Relaxed structures: amorphous Si50Ti25Zn25 oxide

A learned potential made each cell by melting and quenching, and DFT then relaxed it at 0 K.

A cell of the glass, with its volume free (O63Si18Ti9Zn9), relaxed in r2SCAN+rVV10:
99
Lattice="10.9929 0 0 0 10.9929 0 0 0 10.9929" pbc="T T T"
O 4.407 3.645 0.222
O 1.871 5.064 0.518
O 2.005 2.223 0.568
Zn 6.072 2.723 0.623
O 5.555 0.769 0.745
Ti 9.346 3.298 0.808
O 4.398 6.788 0.817
O 10.301 1.672 0.878
O 1.506 7.755 0.912
O 8.662 9.699 1.089
Si 0.749 2.014 1.534
O 6.939 7.634 1.501
Zn 4.466 5.02 1.684
Si 5.316 7.724 1.773
O 4.991 9.314 1.785
O 0.395 3.535 2.07
Si 1.443 4.768 2.073
O 9.577 7.584 2.106
Si 8.228 8.45 2.062
Si 5.168 10.893 2.075
O 5.992 3.891 2.24
Ti 0.394 7.602 2.321
O 8.647 3.993 2.351
O 3.773 0.442 2.675
O 1.115 1.131 2.834
O 0.568 5.905 2.767
O 2.849 4.576 2.86
O 6.335 0.227 3.157
Si 7.292 4.14 3.2
O 5.041 7.078 3.265
O 7.87 9.116 3.502
O 8.937 0.575 3.757
Zn 10.694 0.324 3.934
O 7.143 5.624 3.861
O 0.956 8.253 3.932
Si 7.636 10.67 3.959
Ti 2.736 0.898 4.057
O 7.115 3.041 4.423
Si 5.74 6.203 4.436
O 3.352 2.555 4.507
O 1.224 10.745 4.834
Zn 5.236 2.899 4.855
Ti 2.821 4.555 4.87
O 4.808 4.913 4.859
O 2.59 6.374 4.968
O 1.04 4.147 5.091
Si 1.4 7.428 5.266
O 3.559 10.881 5.415
O 9.411 4.546 5.496
O 7.19 10.722 5.531
O 6.056 7.165 5.686
O 0.173 6.534 5.9
Zn 8.127 3.365 6.01
Si 10.866 4.917 5.964
O 1.727 8.493 6.463
Ti 1.941 10.492 6.498
O 1.622 1.415 6.688
O 5.394 2.151 6.654
Zn 4.84 0.279 6.765
O 2.88 4.161 6.893
Si 7.676 10.473 7.05
Si 5.575 7.252 7.217
O 8.09 8.923 7.203
O 4.237 6.384 7.379
O 8.99 0.335 7.477
O 0.14 4.378 7.524
O 5.034 8.725 7.574
Ti 1.384 2.826 7.671
O 0.386 10.199 7.683
O 7.611 3.039 7.824
Zn 0.331 8.133 7.942
O 6.402 10.94 7.931
Si 5.979 2.839 8
Si 3.82 4.962 7.971
O 3.275 10.481 7.979
O 5.259 4.259 8.21
O 6.837 6.871 8.189
O 9.583 7.028 8.178
Si 10.34 0.223 8.413
Si 8.178 7.784 8.361
O 10.717 1.803 8.599
Si 4.031 9.265 8.75
O 2.511 2.629 9.004
Zn 10.509 5.547 9.092
Zn 9.025 2.816 9.158
O 5.597 2.004 9.335
O 3.039 5.213 9.377
O 0.879 6.896 9.373
O 3.116 8.149 9.44
O 8.165 8.54 9.807
O 10.104 10.378 9.81
Ti 6.001 0.312 9.892
O 4.96 9.848 9.938
O 7.751 0.163 10.167
O 9.982 4.207 10.309
Ti 2.304 6.872 10.448
Si 8.71 9.909 10.495
Ti 2.8 3.57 10.566
O 7.882 2.789 10.928

A cell of the glass, with its volume free (O63Si18Ti9Zn9), relaxed in r2SCAN+rVV10:
99
Lattice="11.0984 0 0 0 11.0984 0 0 0 11.0984" pbc="T T T"
O 2.415 4.485 0.027
Zn 0.207 3.909 0.079
O 6.015 10.872 0.145
O 7.31 2.303 0.323
O 3.76 9.666 0.63
Si 8.558 3.028 1.086
Si 2.35 10.294 1.052
O 8.416 4.666 1.238
O 1.297 9.125 1.31
O 4.548 1.541 1.437
O 3.088 6.821 1.463
Ti 5.692 9.507 1.528
O 9.833 9.061 1.792
O 0.34 4.224 2.01
O 0.215 6.921 2.023
O 7.37 9.733 2.094
O 8.088 7.162 2.225
Si 0.174 8.539 2.265
O 2.463 0.152 2.402
O 9.011 2.366 2.453
O 5.306 7.982 2.496
Si 8.207 5.596 2.558
Si 8.467 8.703 2.597
Si 3.986 0.842 2.782
Si 3.924 7.227 2.797
Si 0.066 5.572 2.889
Zn 10.74 2.651 3.017
O 4.874 10.591 3.099
O 6.874 5.05 3.278
O 9.604 5.468 3.474
O 4.36 5.88 3.601
O 3.054 8.176 3.771
O 0.404 9.039 3.818
O 3.822 1.857 3.963
O 0.941 5.746 4.247
O 8.712 8.911 4.183
Zn 1.186 10.794 4.25
O 0.436 1.472 4.303
Si 5.747 5.531 4.345
Zn 4.2 9.568 4.657
Zn 1.623 7.656 4.994
Zn 4.076 3.097 5.272
O 10.739 3.693 5.277
O 6.55 6.478 5.421
O 2.744 10.773 5.372
O 5.317 4.428 5.453
Ti 9.926 8.964 5.548
O 9.273 1.581 5.644
Si 10.797 2.099 5.624
Ti 10.738 5.486 5.733
O 10.785 7.374 5.739
O 7.547 3.543 6.065
O 10.84 10.342 6.18
O 4.874 8.763 6.304
O 2.743 2.565 6.522
Si 8.148 2.172 6.635
O 9.024 5.685 6.592
O 7.161 0.885 6.744
Ti 6.88 5.11 6.718
O 2.247 8.199 6.679
Ti 2.951 0.781 6.753
O 8.721 8.469 6.975
O 0.338 1.899 7.088
Zn 6.61 8.459 7.141
O 0.75 5.421 7.224
O 4.679 0.732 7.257
Si 3.698 8.105 7.29
O 4.159 6.518 7.391
Si 8.852 6.965 7.639
Zn 1.376 3.447 7.755
Zn 10.933 0.126 7.905
Si 6.139 0.46 7.928
O 7.29 6.72 8.021
O 8.731 2.634 8.101
O 5.787 4.589 8.099
O 1.94 0.141 8.278
O 6.243 10.006 8.429
Si 4.455 5.4 8.488
O 3.18 4.329 8.602
O 10.08 6.817 8.701
Si 0.349 5.916 8.788
O 3.863 8.729 8.794
O 6.633 1.358 9.206
O 9.593 0.389 9.251
O 0.208 4.41 9.366
Si 2.511 0.68 9.706
Ti 8.582 1.732 9.654
O 2.144 2.295 9.726
O 1.464 6.702 9.682
O 4.096 0.456 9.85
O 4.383 6.054 9.997
Ti 4.995 9.619 9.977
Si 3.188 3.512 10.054
O 4.659 3.084 10.4
O 1.694 0.071 10.948
Ti 2.835 6.292 10.87
Ti 5.581 1.538 11.015
O 9.675 2.767 10.972
O 5.8 8.449 10.982

A cell of the glass, with its volume free (O63Si18Ti9Zn9), relaxed in r2SCAN+rVV10:
99
Lattice="10.9702 0 0 0 10.9702 0 0 0 10.9702" pbc="T T T"
O 0.171 3.687 0.029
Ti 2.711 8.064 0.113
Zn 0.772 10.613 0.362
O 9.909 0.24 0.527
Si 6.765 2.199 0.66
Si 7.284 8.321 0.743
O 6.732 0.587 0.767
O 2.42 2.276 0.789
O 8.32 2.593 0.879
O 5.898 9.137 0.879
O 4.149 0.188 0.956
Ti 9.367 3.945 1.315
O 8.497 9.21 1.377
Si 5.607 10.6 1.479
O 7.238 6.988 1.615
Si 3.068 1.127 1.715
O 5.714 2.859 1.686
O 2.941 8.338 1.833
Si 9.213 10.586 1.858
O 1.76 0.174 2.041
O 8.227 4.771 2.489
O 10.398 3.172 2.684
O 10.533 10.091 2.775
Si 7.539 6.159 2.947
O 8.372 0.386 2.999
O 3.755 1.716 3.041
O 5.75 10.664 3.064
Si 5.125 2.599 3.195
Si 0.906 10.831 3.442
Zn 3.247 8.601 3.645
O 6.122 6.041 3.688
O 4.598 3.957 3.831
O 10.64 5.401 3.794
O 8.561 6.926 3.972
O 0.686 1.198 4.248
O 6.294 2.054 4.154
Si 10.562 3.799 4.162
Zn 9.274 9.205 4.345
O 1.768 9.765 4.289
Ti 7.038 0.397 4.36
Si 5.146 5.214 4.648
O 10.803 7.99 4.617
Si 10.027 6.598 4.651
O 4.7 8.367 4.783
O 7.443 9.37 4.793
O 0.987 3.683 5.027
O 3.764 5.912 5.061
O 9.4 3.478 5.297
O 10.29 10.176 5.736
Ti 5.903 9.115 5.75
O 5.507 10.888 5.758
O 8.144 0.718 5.929
O 2.334 7.869 5.945
O 6.015 4.89 5.989
Zn 1.216 1.193 6.052
Ti 0.987 9.102 6.075
O 9.945 6.147 6.209
Si 3.059 6.521 6.37
Si 1.286 4.042 6.561
Si 9.458 0.197 6.711
O 2.286 2.775 6.944
O 1.958 5.445 6.897
O 10.405 1.516 6.983
O 1.717 10.538 7.015
Ti 9.371 3.216 7.124
Zn 5.272 0.651 7.46
O 6.526 2.472 7.507
O 10.952 3.935 7.534
O 0.158 8.201 7.46
O 4.119 6.733 7.56
Si 10.013 7.067 7.559
O 6.003 8.713 7.648
Ti 6.174 4.335 7.67
O 8.487 7.503 7.896
O 8.166 4.517 7.971
O 4.431 3.864 8.082
O 9.276 10.454 8.184
Si 3.26 2.807 8.305
O 3.698 1.246 8.485
Zn 7.719 9.318 8.578
Ti 5.301 7.368 8.743
O 6.7 0.227 8.797
O 8.732 2.13 8.828
Zn 2.228 10.849 8.832
Si 7.148 1.777 8.859
O 10.207 6.132 8.889
O 6.327 5.789 8.961
Ti 8.275 5.999 9.341
O 2.277 3.398 9.459
Zn 9.887 0.784 9.568
O 0.846 1.234 9.91
O 6.423 2.593 10.091
O 4.307 7.845 10.093
O 7.49 7.907 10.147
Zn 0.459 5.459 10.185
O 1.946 9.619 10.275
Si 1.361 2.654 10.583
O 1.654 6.695 10.813
O 8.864 5.235 10.851

A cell of the glass, with its volume free (O63Si18Ti9Zn9), relaxed in r2SCAN+rVV10:
99
Lattice="11.154 0 0 0 11.154 0 0 0 11.154" pbc="T T T"
O 0.495 7.94 0.177
O 3.442 2.332 0.53
Ti 5.445 9.691 0.594
O 3.791 10.748 0.721
O 1.471 5.573 0.933
O 9.332 9.321 0.864
O 6.927 6.335 1.039
Si 10.822 0.829 1.317
O 6.613 10.822 1.341
O 6.958 2.577 1.39
Zn 5.003 6.726 1.382
O 3.991 5.141 1.49
O 0.484 10.6 1.634
Ti 10.841 8.603 1.661
O 4.805 8.509 1.77
O 0.411 2.121 1.942
O 9.337 0.792 1.951
Zn 2.397 10.656 2.008
Ti 7.555 0.979 2.064
Si 2.501 5.238 2.15
O 9.856 7.101 2.201
Ti 8.236 6.363 2.343
O 2.056 3.888 2.898
O 8.339 4.7 3.069
O 0.919 8.427 3.067
O 2.562 6.422 3.23
Si 0.766 2.978 3.254
O 7.281 7.301 3.519
O 7.161 0.709 3.773
O 10.758 4.015 3.769
O 3.008 10.796 3.753
Si 1.737 7.513 4.116
Si 9.22 4.083 4.275
Zn 4.276 9.531 4.258
O 1.064 1.974 4.474
O 8.709 9.268 4.51
O 8.742 2.607 4.697
Si 7.315 8.419 4.694
O 5.986 9.244 4.828
Zn 1.586 0.018 4.941
O 2.882 8.274 5.013
Si 7.804 1.351 5.09
O 0.862 6.797 5.301
O 11.086 10.378 5.291
O 9.039 5.06 5.591
Si 9.575 10.123 5.61
O 8.671 0.298 5.938
O 6.492 1.903 5.85
Zn 1.85 2.729 5.974
Zn 10.453 6.26 6.088
O 7.574 7.484 6.058
O 2.542 1.029 6.522
Zn 7.309 5.578 6.504
O 2.365 4.293 6.707
O 5.744 4.455 6.694
Zn 2.386 7.5 6.706
Si 6.112 2.892 7.028
O 9.477 9.151 6.97
O 4.712 10.94 7.407
O 4.609 2.443 7.519
Si 3.679 1.02 7.647
Ti 3.832 4.546 7.638
O 3.745 6.463 7.744
O 9.84 6.719 7.899
Ti 7.914 8.037 7.859
O 1.105 8.187 7.896
O 7.42 2.974 7.967
O 6.631 9.255 8.029
O 7.134 6.485 8.411
Ti 10.725 8.785 8.355
O 9.658 1.554 8.511
O 9.713 4.173 8.494
Si 5.201 9.865 8.519
O 4.054 8.721 8.671
Si 8.797 2.878 8.817
O 10.958 10.455 8.989
O 3.113 1.034 9.144
Si 9.904 5.644 9.168
Si 3.885 7.203 9.215
O 3.547 4.328 9.306
O 9.065 8.473 9.464
Si 9.978 0.418 9.63
O 0.227 5.794 9.801
O 5.315 10.527 9.967
O 2.572 7.004 10.121
O 8.555 10.911 10.119
O 5.105 6.776 10.191
O 5.754 1.89 10.289
O 8.76 5.818 10.304
O 8.328 2.817 10.361
Ti 6.906 6.087 10.35
O 6.226 4.376 10.592
Ti 4.098 1.061 10.711
Si 8.411 9.379 10.699
Si 1.203 6.561 10.836
O 10.744 1.087 10.878
O 6.959 8.705 10.901
Si 6.817 2.878 10.961
Zn 4.084 4.002 11.065

A cell of the glass, with its volume free (O63Si18Ti9Zn9), relaxed in r2SCAN+rVV10:
99
Lattice="11.1491 0 0 0 11.1491 0 0 0 11.1491" pbc="T T T"
O 5.174 2.547 0.012
O 0.551 6.61 0.134
O 9.937 0.059 0.232
Si 3.649 2.207 0.385
O 5.205 5.571 0.431
Si 11.127 1.119 0.515
Si 6.693 2.758 0.462
Zn 8.767 5.505 0.683
Zn 5.087 9.337 0.734
Ti 2.075 9.791 0.883
O 1.288 0.268 1.137
Zn 7.758 8.09 1.33
O 7.71 9.945 1.325
Si 0.068 7.323 1.489
O 9.595 7.31 1.626
O 5.795 7.857 1.683
O 0.868 8.691 1.714
O 11.064 2.16 1.763
O 3.307 1.966 1.938
O 3.003 6.15 1.953
Ti 4.881 6.317 2.039
O 6.733 2.888 2.059
O 3.535 9.667 2.077
O 8.481 4.893 2.5
Ti 1.608 2.18 2.613
O 0.426 6.281 2.748
O 1.63 3.965 2.823
Si 1.908 5.532 2.943
Si 7.137 4.115 3.024
O 5.902 5.175 3.165
Zn 9.574 6.172 3.439
Ti 4.156 9.096 3.806
O 4.463 7.299 3.924
O 5.879 9.684 4.044
O 1.836 1.607 4.31
O 7.483 3.37 4.39
O 7.432 0.596 4.527
O 2.339 5.842 4.471
O 8.784 7.309 4.591
O 3.098 9.599 5.077
Si 7.627 2.031 5.239
Zn 5.289 6.243 5.167
Si 6.791 10.377 5.162
Si 2.465 1.95 5.777
O 9.15 2.073 5.825
O 7.952 9.46 5.819
O 4.052 1.602 5.88
Si 8.742 8.044 5.997
O 2.273 3.549 6.053
O 6.366 5.257 6.193
Ti 2.21 5.358 6.154
O 5.815 10.814 6.395
O 6.557 2.141 6.463
O 10.219 8.373 6.617
Zn 2.264 10.192 6.649
O 0.772 6.308 6.687
O 1.71 0.924 6.808
Si 5.309 1.158 6.797
O 8.937 4.592 6.77
O 3.68 6.234 6.892
Si 9.469 3.088 7.048
Si 7.605 5.529 7.143
O 8.032 7.097 7.113
O 11.016 3.031 7.473
Si 0.198 7.609 7.476
O 1.32 8.767 7.791
O 10.828 0.174 8.281
O 8.657 2.409 8.315
Zn 8.927 0.544 8.387
O 5.013 1.092 8.382
Ti 0.731 1.7 8.401
O 3.303 10.02 8.39
Si 3.919 6.359 8.527
O 2.365 2.613 8.651
O 7.317 5.072 8.681
O 10.784 7.011 8.887
O 5.362 6.896 8.99
O 3.755 4.835 9.073
O 2.777 7.308 9.167
Si 2.394 8.902 9.257
O 1.196 4.887 9.384
O 8.545 10.169 9.441
Zn 8.59 3.791 9.575
Si 2.493 3.927 9.553
Ti 4.425 11.025 9.595
Zn 10.549 10.055 9.765
Si 0.038 5.842 9.951
Ti 6.374 5.885 10.18
O 0.34 1.844 10.254
O 1.137 9.4 10.25
O 9.914 4.941 10.385
O 5.9 10.513 10.558
O 3.361 0.828 10.702
O 3.429 9.28 10.672
O 7.617 6.889 10.928
O 7.627 1.578 11.049
O 7.309 4.14 11.005
Ti 7.913 10.893 11.043
O 2.718 3.459 11.087

A cell of the glass, with its volume free (O63Si18Ti9Zn9), relaxed in r2SCAN+rVV10:
99
Lattice="10.8502 0 0 0 10.8502 0 0 0 10.8502" pbc="T T T"
Zn 0.055 9.778 0.07
Zn 4.943 10.465 0.252
O 8.207 2.093 0.491
Ti 6.341 2.842 0.518
Zn 9.565 3.638 0.526
O 4.155 8.762 0.464
Si 1.848 6.255 0.577
O 6.77 4.594 0.659
Si 7.306 6.113 0.652
O 0.324 2.365 0.782
O 4.648 2.597 1.205
O 1.658 7.726 1.205
O 3.262 0.34 1.364
Ti 2.596 9.313 1.516
O 1.75 5.028 1.637
O 0.721 10.222 1.906
Si 3.724 1.673 2.143
O 7.615 6.606 2.129
O 9.289 4.073 2.301
Zn 0.487 1.28 2.374
O 8.833 8.936 2.532
O 2.346 2.535 2.58
Si 2.294 4.178 2.882
O 6.643 3.32 2.962
O 3.413 9.023 3.034
Si 7.745 7.91 3.12
Zn 10.569 8.927 3.103
O 3.827 4.653 3.153
O 6.314 8.562 3.39
O 4.485 1.2 3.475
Ti 8.474 3.177 3.496
O 10.014 1.728 3.788
Ti 5.371 4.156 3.935
O 0.983 7.922 3.953
O 7.637 1.215 4.163
O 1.372 4.364 4.19
Zn 3.524 10.541 4.225
Zn 4.817 8.125 4.326
O 8.32 7.13 4.481
O 6.077 5.672 4.635
Si 9.068 0.873 4.828
O 8.367 4.387 4.86
Zn 5.897 1.105 5.008
Si 7.652 5.827 5.141
O 9.576 10.216 5.183
O 1.862 10.268 5.161
O 4.803 3.057 5.309
Ti 1.622 8.05 5.539
O 4.857 10.46 5.65
Si 1.409 4.78 5.768
O 3.535 8.152 5.762
O 2.519 1.776 6.047
O 1.306 6.319 6.075
O 9.008 1.593 6.3
Si 3.602 2.921 6.421
O 2.839 4.332 6.404
Si 1.843 0.361 6.457
O 0.215 3.951 6.533
O 6.048 8.066 6.641
O 7.613 5.993 6.748
O 0.312 8.663 6.727
Si 10.237 9.947 6.687
O 6.405 1.814 6.905
O 0.317 0.418 7.008
Ti 4.683 9.222 7.04
Si 7.913 2.075 7.366
Si 6.677 6.961 7.638
O 8.261 3.618 7.7
O 2.72 10.562 7.694
O 9.072 9.798 7.799
O 4.226 2.705 7.893
Ti 9.938 4.231 7.89
O 5.732 10.419 8.148
O 9.943 5.953 8.387
Zn 5.192 4.297 8.505
O 5.563 6.094 8.454
O 4.158 8.355 8.647
Ti 5.565 1.225 8.685
O 7.645 7.757 8.683
O 7.868 1.262 8.774
Si 8.595 8.968 9.091
Si 2.505 0.16 9.287
O 1.498 1.46 9.308
O 10.338 3.211 9.421
O 6.027 3.014 9.611
O 3.978 0.692 9.682
Si 10.015 6.566 9.88
O 9.921 8.229 9.854
Si 0.171 1.866 10.111
Ti 4.546 7.399 10.095
O 9.937 0.606 10.178
O 1.86 9.873 10.214
Si 8.119 0.744 10.321
O 8.058 9.925 10.268
O 0.534 6.024 10.492
O 3.229 6.184 10.566
O 6.372 0.792 10.677
O 8.782 5.931 10.73
O 6.234 7.085 10.815
